Relaxed surfaces of Rh3GaIn5Te (Fmm2)

Miller indices refer to the conventional cell with roughly a = 13.3 Å, b = 13.2 Å, c = 9.2 Å. A slab's termination, or an adsorbate's site, needn't be the most stable one. Unless it was free, the lattice is the bulk crystal's, which may come from another functional.

A (011) slab (6 Ga, 30 In, 18 Rh and 6 Te atoms), relaxed in r2SCAN with the first 20 atoms held:
60
Lattice="8.0659 0 0 0 13.3836 0 0 0 24.7115" pbc="T T F"
In 3.819 5.069 10.937
In 3.819 8.315 10.937
Te 6.061 2.126 11.145
Rh 5.999 6.692 11.055
Te 6.061 11.257 11.145
Rh 3.411 2.41 11.283
Rh 3.411 10.974 11.283
In 0.667 6.692 11.384
In 6.945 4.551 12.429
In 6.945 8.832 12.429
In 4.184 0 12.505
Rh 6.966 0 12.459
Rh 1.664 4.282 12.485
Rh 1.664 9.102 12.485
In 1.195 1.623 12.743
In 1.195 11.761 12.743
In 2.528 6.692 13.644
In 5.33 6.692 13.726
Ga 3.838 3.346 13.775
Ga 3.838 10.038 13.775
Te 3.469 4.789 7.148
Te 3.469 8.595 7.148
In 1.324 1.597 7.281
In 1.324 11.786 7.281
Rh 3.504 0 7.391
In 6.178 0 7.725
Rh 1.028 4.179 7.948
Rh 1.028 9.204 7.948
In 4.365 2.366 8.484
In 1.566 6.692 8.548
In 4.365 11.018 8.484
Rh 7.218 2.328 8.826
In 6.668 5.026 8.845
Rh 4.445 6.692 8.77
In 6.668 8.357 8.845
Rh 7.218 11.056 8.826
In 2.906 0 9.931
In 0.051 0 9.97
Ga 1.297 3.33 10.138
Ga 1.297 10.053 10.138
In 6.354 1.609 14.588
In 6.354 11.775 14.588
Rh 0.455 0 14.884
Rh 5.953 4.3 15.032
Te 0.568 4.514 14.995
Te 0.568 8.87 14.995
Rh 5.953 9.084 15.032
In 3.12 0 15.06
Rh 4.168 2.358 16.12
Rh 1.59 6.692 16.091
Rh 4.168 11.026 16.12
In 6.767 6.692 16.394
In 1.51 2.098 16.467
In 3.622 4.996 16.474
In 3.622 8.388 16.474
In 1.51 11.286 16.467
Ga 6.351 2.886 17.202
Ga 6.351 10.498 17.202
In 4.667 0 17.456
In 7.561 0 17.453

A (011) slab (6 Ga, 30 In, 18 Rh and 6 Te atoms), relaxed in r2SCAN with the first 24 atoms held:
60
Lattice="8.0659 0 0 0 13.3836 0 0 0 25.6405" pbc="T T F"
In 8.002 0 10.806
In 2.738 0 10.888
Ga 1.246 3.346 10.937
Ga 1.246 10.038 10.937
In 3.819 5.069 11.866
In 3.819 8.315 11.866
Rh 5.999 6.692 11.984
Te 6.061 2.126 12.074
Te 6.061 11.257 12.074
Rh 3.411 2.41 12.212
Rh 3.411 10.974 12.212
In 0.667 6.692 12.313
In 4.184 0 13.434
Rh 6.966 0 13.388
Rh 1.664 4.282 13.414
In 6.945 4.551 13.358
In 6.945 8.832 13.358
Rh 1.664 9.102 13.414
In 1.195 1.623 13.672
In 1.195 11.761 13.672
In 2.528 6.692 14.573
Ga 3.838 3.346 14.704
In 5.33 6.692 14.655
Ga 3.838 10.038 14.704
Ga 7.165 9.955 7.381
In 1.249 1.611 8.142
Te 3.449 4.784 8.056
Te 3.495 8.595 8.055
In 1.361 11.8 8.191
Rh 3.432 0.033 8.344
In 6.08 0.043 8.594
Rh 0.982 9.158 8.693
Rh 0.974 4.198 8.767
In 4.279 2.376 9.466
In 1.578 6.679 9.488
In 4.28 11.042 9.465
Rh 7.16 2.342 9.718
In 6.629 5.025 9.727
Rh 4.42 6.686 9.696
Rh 7.148 11.034 9.658
In 6.705 8.262 9.865
In 6.379 11.781 15.505
In 6.447 1.668 15.73
Rh 0.484 0.013 15.859
Rh 5.907 4.323 15.9
Te 0.527 4.56 15.936
Te 0.564 8.874 15.919
Rh 5.952 9.065 15.932
In 3.196 13.356 15.975
Rh 4.189 2.439 16.99
Rh 1.586 6.716 17.024
Rh 4.231 11.063 17.047
In 1.6 2.081 17.21
In 3.654 5.052 17.441
In 6.713 6.664 17.353
In 3.621 8.415 17.388
In 1.614 11.259 17.367
Ga 6.314 10.301 18.1
In 4.716 0.169 18.375
In 7.505 12.938 18.391

A (100) slab (8 Ga, 40 In, 24 Rh and 8 Te atoms), relaxed in r2SCAN:
80
Lattice="9.1452 0 0 0 13.289 0 0 0 27.7236" pbc="T T F"
Ga 2.367 3.142 7.731
Ga 2.367 10.147 7.731
Te 1.784 6.644 8.137
In 2.86 0 8.218
Te 6.001 0 8.198
Rh 4.496 2.21 8.268
Rh 0.391 4.394 8.324
Rh 0.391 8.895 8.324
Rh 4.496 11.079 8.268
In 7.94 6.644 8.452
In 9.07 1.828 8.932
In 4.762 4.8 8.912
In 4.762 8.489 8.912
In 9.07 11.461 8.932
Rh 7.653 0 10.421
Rh 6.105 6.644 10.413
Rh 1.351 0 10.505
In 6.122 2.283 10.457
Rh 3.242 6.644 10.48
In 6.122 11.006 10.457
In 3.186 1.979 10.619
In 1.705 4.414 10.625
In 7.868 4.492 10.553
In 7.868 8.797 10.553
In 1.705 8.875 10.625
In 3.186 11.31 10.619
In 4.738 4.921 12.116
In 4.738 8.368 12.116
In 0.065 1.722 12.154
In 0.065 11.567 12.154
Te 6.097 0 12.58
In 7.734 6.644 12.607
In 3.06 0 12.745
Te 1.605 6.644 12.68
Rh 4.717 2.25 12.914
Rh 0.186 4.386 12.948
Rh 0.186 8.903 12.948
Rh 4.717 11.039 12.914
Ga 2.467 3.33 13.843
Ga 2.467 9.959 13.843
Ga 7.039 3.33 13.88
Ga 7.039 9.959 13.88
Rh 0.145 2.25 14.81
Rh 4.758 4.386 14.775
Rh 4.758 8.903 14.775
Rh 0.145 11.039 14.81
In 7.632 0 14.978
Te 6.178 6.644 15.043
Te 1.524 0 15.143
In 3.162 6.644 15.116
In 4.638 1.722 15.57
In 0.165 4.921 15.607
In 0.165 8.368 15.607
In 4.638 11.567 15.57
In 7.759 1.979 17.105
In 6.278 4.414 17.098
In 6.278 8.875 17.098
In 7.759 11.31 17.105
Rh 5.923 0 17.219
In 3.295 4.492 17.171
Rh 7.814 6.644 17.243
In 3.295 8.797 17.171
Rh 3.08 0 17.302
In 1.55 2.283 17.266
Rh 1.532 6.644 17.31
In 1.55 11.006 17.266
In 4.497 1.828 18.792
In 0.19 4.8 18.812
In 0.19 8.489 18.812
In 4.497 11.461 18.792
In 3.367 6.644 19.272
Rh 4.964 4.394 19.4
Rh 4.964 8.895 19.4
Te 1.428 0 19.526
In 7.433 0 19.505
Rh 9.069 2.21 19.456
Rh 9.069 11.079 19.456
Te 6.356 6.644 19.586
Ga 6.94 3.142 19.993
Ga 6.94 10.147 19.993

A (111) slab (8 Ga, 40 In, 24 Rh and 8 Te atoms), relaxed in r2SCAN with the first 28 atoms held:
80
Lattice="8.1049 0 0 -2.9453 15.2844 0 0 0 27.5242" pbc="T T F"
In 4.987 1.425 12.034
In 0.381 4.095 12.025
In -0.538 9.067 12.034
In 2.961 11.738 12.025
Te 3.263 4.055 12.096
In 6.632 6.426 12.106
Rh 3.812 6.668 12.077
Te 5.842 11.698 12.096
In 1.107 14.068 12.106
Rh -1.713 14.31 12.077
Rh 7.791 1.391 12.206
Rh 2.266 9.033 12.206
In 1.912 1.135 13.735
In 4.492 8.777 13.735
Ga 1.744 6.914 13.789
Ga 4.324 14.556 13.789
Te 6.774 2.87 14.182
Te 1.248 10.512 14.182
Rh 4.118 2.812 14.284
In 4.987 5.455 14.324
Rh -1.407 10.454 14.284
In -0.538 13.097 14.324
Rh -0.314 5.324 14.441
Rh 2.266 12.966 14.441
In 4.592 0.23 15.327
In -0.933 7.872 15.327
In 1.912 4.142 15.444
In 4.492 11.784 15.444
In 6.976 4.638 7.228
Te 3.783 6.579 7.268
Te -1.64 14.299 7.252
Ga 4.313 2.812 7.536
In 7.663 1.415 7.614
In 2.088 8.943 7.841
Rh 1.189 6.444 7.942
Rh 3.946 14.17 8.04
Rh 2.265 1.357 8.104
Rh 4.695 8.905 8.261
In 4.539 0.05 8.594
In 1.622 3.899 8.708
In -0.938 7.974 8.664
In 4.21 11.54 8.666
In -0.654 13.035 9.722
Rh -0.523 5.359 9.793
In 4.852 5.452 9.783
Rh 2.119 13.001 9.811
Rh 3.816 2.713 9.948
Rh -1.759 10.313 9.948
In 6.598 2.845 10.049
In 1.018 10.558 9.995
Ga 1.759 1.083 10.537
In 1.613 6.923 10.524
In 4.223 14.601 10.544
Ga 4.287 8.746 10.607
In -0.226 1.471 16.442
Rh 2.479 1.612 16.394
Rh 5.042 9.28 16.432
Rh 3.831 14.276 16.389
In 2.318 9.131 16.473
Rh 1.158 6.629 16.566
In 3.928 6.678 16.633
In -1.511 14.338 16.68
In 4.606 3.186 16.896
Ga -0.832 5.023 16.989
Ga 1.863 12.769 17.026
In -0.97 10.827 17.066
In 6.053 7.75 18.42
Rh 1.309 10.714 18.392
Rh 6.773 2.825 18.486
In 3.953 10.742 18.491
Rh -0.122 12.959 18.499
In 1.403 2.789 18.617
Rh 5.261 5.205 18.596
In 3.409 0.275 18.725
Te 6.467 0.174 18.816
Te 0.857 8.122 18.924
In 2.56 5.539 19.007
In 5.444 13.158 19.224
Ga 4.489 3.026 19.741
In -0.54 4.997 20.013

A (101) slab (6 Ga, 30 In, 18 Rh and 6 Te atoms), relaxed in r2SCAN with the first 20 atoms held:
60
Lattice="8.1049 0 0 0 13.289 0 0 0 24.802" pbc="T T F"
In 4.227 4.915 10.945
In 4.227 8.374 10.945
Rh 2.135 6.644 11.13
In 2.041 2.317 11.267
In 7.531 6.644 11.3
In 2.041 10.972 11.267
Rh 4.846 2.262 11.434
Rh 4.846 11.027 11.434
Te 3.828 0 12.42
Rh 1.172 0 12.538
Rh 6.392 4.383 12.49
Rh 6.392 8.906 12.49
In 1.107 4.579 12.634
In 1.107 8.71 12.634
In 7.072 1.729 12.889
In 7.072 11.559 12.889
In 2.961 6.644 13.716
Te 5.842 6.644 13.797
Ga 4.324 3.322 13.857
Ga 4.324 9.967 13.857
In 6.71 1.711 7.289
In 6.71 11.578 7.289
In 1.885 0 7.447
Rh 4.665 0 7.444
In 4.675 4.535 7.472
In 4.675 8.754 7.472
Rh 7.317 4.229 7.983
Rh 7.317 9.06 7.983
Te 6.545 6.644 8.538
In 3.61 2.125 8.748
In 3.61 11.164 8.748
Rh 0.83 2.231 8.853
In 1.661 4.918 8.893
Rh 3.82 6.644 8.875
In 1.661 8.371 8.893
Rh 0.83 11.058 8.853
In 5.49 0 9.95
Te 0.283 0 10.058
Ga 6.901 3.345 10.188
Ga 6.901 9.944 10.188
In 1.68 1.709 14.586
In 1.68 11.58 14.586
In 4.957 0 15.039
Rh 7.656 0 14.962
In 7.638 4.343 15.118
In 7.638 8.946 15.118
Rh 2.319 4.393 15.198
Rh 2.319 8.896 15.198
Rh 3.842 2.211 16.183
Rh 6.658 6.644 16.205
Rh 3.842 11.078 16.183
Te 1.273 6.644 16.349
In 6.576 2.048 16.486
In 6.576 11.241 16.486
In 4.675 4.846 16.565
In 4.675 8.443 16.565
Ga 1.615 2.946 17.213
Ga 1.615 10.343 17.213
In 0.729 0 17.423
Te 3.636 0 17.735

A (311) slab (6 Ga, 30 In, 18 Rh and 6 Te atoms), relaxed in r2SCAN with the first 24 atoms held:
60
Lattice="8.0659 0 0 0.2891 13.1332 0 0 0 25.9195" pbc="T T F"
In 5.41 0.163 11.009
In 6.7 3.319 11.026
In 0.146 0.092 11.051
In 6.957 10.004 11.072
Ga 4.127 4.997 12.035
In 4.108 8.316 12.071
In 1.76 2.299 12.231
Rh 1.953 6.583 12.183
In 1.881 11.036 12.347
Rh 4.663 11.074 12.324
In 7.234 6.769 12.386
Rh 4.545 2.388 12.492
Te 3.469 0.156 13.484
Rh 6.292 4.376 13.49
Rh 6.288 9.042 13.528
Te 0.877 4.64 13.664
In 0.957 8.759 13.696
Rh 0.818 0.181 13.799
In 6.957 11.658 13.865
Ga 6.72 1.755 13.954
In 2.817 6.814 14.847
In 4.076 3.521 14.911
In 5.619 6.743 14.889
In 4.108 9.97 14.865
In 8.108 6.502 7.193
In 1.8 9.213 7.495
In 4.68 8.645 8.138
In 6.587 1.722 8.17
In 4.562 4.624 8.349
In 1.76 0.092 8.502
Ga 6.929 11.415 8.453
Rh 4.967 12.996 8.526
Rh 7.234 4.401 8.645
Rh 7.426 8.84 8.701
Rh 1.095 10.86 9.632
In 3.541 2.179 9.73
Rh 0.787 2.345 9.677
Te 6.336 6.66 9.693
In 1.604 4.933 9.787
Te 3.755 11.032 9.787
Rh 3.697 6.66 9.998
Ga 1.465 8.102 10.209
Ga 1.556 11.687 15.792
Rh 7.16 0.075 16.016
In 1.124 1.918 16.059
Rh 1.846 4.612 16.139
In 7.21 9.118 16.141
In 4.434 0.193 16.156
In 7.147 4.554 16.283
Rh 1.938 9.033 16.34
Rh 3.732 11.045 17.246
Rh 3.454 2.514 17.289
Ga 4.243 8.424 17.412
In 6.097 2.134 17.494
Te 0.86 6.812 17.468
Rh 6.192 6.898 17.456
In 4.117 5.174 17.688
Te 6.437 11.421 17.795
In 2.577 0.288 18.455
In 1.43 10.499 18.589

A (131) slab (6 Ga, 30 In, 18 Rh and 6 Te atoms), relaxed in r2SCAN with the first 24 atoms held:
60
Lattice="8.1049 0 0 -0.3656 13.1313 0 0 0 25.7616" pbc="T T F"
In 0.015 0.109 10.95
Te 2.897 0.039 10.991
In 1.282 3.373 11.04
In 1.181 9.821 10.95
In 3.861 8.242 11.877
Ga 3.959 4.925 11.976
In 6.267 2.087 12.184
Rh 6.026 6.64 12.199
Te 6.042 11.101 12.205
Rh 3.446 2.311 12.28
Rh 3.387 10.999 12.264
In 0.741 6.615 12.442
In 7.201 4.411 13.443
In 7.165 8.811 13.548
Rh 1.769 8.957 13.462
In 4.621 0.137 13.62
Rh 1.901 4.295 13.575
Rh 7.06 13.097 13.656
Ga 1.379 1.668 13.887
In 1.181 11.572 13.934
In 4.126 3.309 14.771
In 2.595 6.728 14.77
Te 5.477 6.657 14.811
In 3.861 9.992 14.86
Te 0.168 6.474 7.239
In 6.131 9.316 7.454
In 1.333 1.596 8.13
Te 3.504 4.657 8.151
In 3.312 8.361 8.154
Ga 1.065 11.329 8.403
Rh 2.996 12.986 8.518
In 6.207 0.014 8.648
Rh 0.892 4.333 8.568
Rh 0.479 8.725 8.554
In 4.537 2.34 9.595
Rh 7.295 2.313 9.634
In 4.229 10.783 9.582
Rh 7.043 10.804 9.733
In 6.64 4.954 9.844
In 1.695 6.578 9.834
Rh 4.403 6.432 9.914
Ga 6.595 8.102 10.184
Ga 6.493 11.685 15.714
Rh 0.897 0.13 15.964
In 6.949 1.796 16.05
Rh 6.265 4.467 16.046
In 0.721 8.854 16.035
Te 0.841 4.579 16.125
Rh 6.029 8.929 16.089
In 3.631 0.05 16.163
Rh 4.644 2.46 17.26
Rh 1.97 6.769 17.301
Rh 4.485 10.956 17.318
In 2.022 2.098 17.426
Ga 3.701 8.519 17.446
In 7.144 6.755 17.527
In 4.031 5.069 17.65
In 1.71 11.26 17.656
In 6.979 10.478 18.298
In 5.395 0.205 18.468
